Relaxed structures from a DFT study of gaseous RuMe; name: methylruthenium

They can include metastable forms and fragments. An ion may have rearranged or come apart. Learned potentials proposed many of the starting structures.

The neutral form of RuMe (1 C, 3 H and 1 Ru atoms, quartet), relaxed in ωB97X-D3(BJ):
5
pbc="F F F"
Ru -0.397 -1.645 0.764
C 0.038 0.157 -0.073
H 0.052 0.077 -1.167
H 1.022 0.507 0.264
H -0.714 0.904 0.213

The cation of RuMe (1 C, 3 H and 1 Ru atoms, charge +1, quintet), relaxed in ωB97X-D3(BJ):
5
pbc="F F F"
Ru -0.363 -1.617 0.722
C 0.043 0.191 -0.084
H 0.057 0.051 -1.17
H 1.019 0.504 0.3
H -0.755 0.87 0.231

The anion of RuMe (1 C, 3 H and 1 Ru atoms, charge -1, triplet), relaxed in ωB97X-D3(BJ):
5
pbc="F F F"
Ru -0.843 -0.298 1.633
C 0.077 0.027 -0.149
H -0.54 -0.344 -0.984
H 1.05 -0.489 -0.19
H 0.256 1.104 -0.31
